Relaxed crystal structures

Ca3Ni11B4 (P6/mmm), relaxed in r2SCAN:
{"group": "P6/mmm", "cell": {"a": 5.017, "c": 9.731}, "sites": [["Ca", "1a", 0, 0, 0], ["Ca", "2e", 0, 0, 0.3387], ["Ni", "2c", "1/3", "2/3", 0], ["Ni", "6i", 0.5, 0, 0.2053], ["Ni", "3g", 0.5, 0, 0.5], ["B", "4h", "1/3", "2/3", 0.3467]]}

Ca2Co3Ni3B4 (P6/mmm), relaxed in r2SCAN:
{"group": "P6/mmm", "cell": {"a": 5.062, "c": 5.816}, "sites": [["Ca", "2e", 0, 0, 0.2545], ["Ni", "3f", 0.5, 0, 0], ["Co", "3g", 0.5, 0, 0.5], ["B", "4h", "1/3", "2/3", 0.2561]]}

CaCoNi2B2 (P6/mmm), relaxed in r2SCAN:
{"group": "P6/mmm", "cell": {"a": 8.725, "c": 2.955}, "sites": [["Ca", "1a", 0, 0, 0], ["Ca", "2c", "1/3", "2/3", 0], ["B", "6j", 0.3352, 0, 0], ["Ni", "6m", 0.1658, 0.3316, 0.5], ["Co", "3g", 0.5, 0, 0.5]]}

CaNi2RuB2 (P6/mmm), relaxed in r2SCAN:
{"group": "P6/mmm", "cell": {"a": 8.983, "c": 2.989}, "sites": [["Ca", "1a", 0, 0, 0], ["Ca", "2c", "1/3", "2/3", 0], ["B", "6j", 0.3269, 0, 0], ["Ni", "6m", 0.1599, 0.3198, 0.5], ["Ru", "3g", 0.5, 0, 0.5]]}

CaFeNi2B2 (P6/mmm), relaxed in r2SCAN:
{"group": "P6/mmm", "cell": {"a": 8.827, "c": 2.965}, "sites": [["Ca", "1a", 0, 0, 0], ["Ca", "2c", "1/3", "2/3", 0], ["B", "6j", 0.3327, 0, 0], ["Ni", "6m", 0.1649, 0.3298, 0.5], ["Fe", "3g", 0.5, 0, 0.5]]}

Ca2Ni3Ru3B4 (P6/mmm), relaxed in r2SCAN:
{"group": "P6/mmm", "cell": {"a": 5.453, "c": 5.638}, "sites": [["Ca", "2e", 0, 0, 0.2508], ["Ni", "3f", 0.5, 0, 0], ["Ru", "3g", 0.5, 0, 0.5], ["B", "4h", "1/3", "2/3", 0.2363]]}

CaNi2RhB2 (P6/mmm), relaxed in r2SCAN:
{"group": "P6/mmm", "cell": {"a": 8.931, "c": 3.018}, "sites": [["Ca", "1a", 0, 0, 0], ["Ca", "2c", "1/3", "2/3", 0], ["B", "6j", 0.3204, 0, 0], ["Ni", "6m", 0.1614, 0.3228, 0.5], ["Rh", "3g", 0.5, 0, 0.5]]}
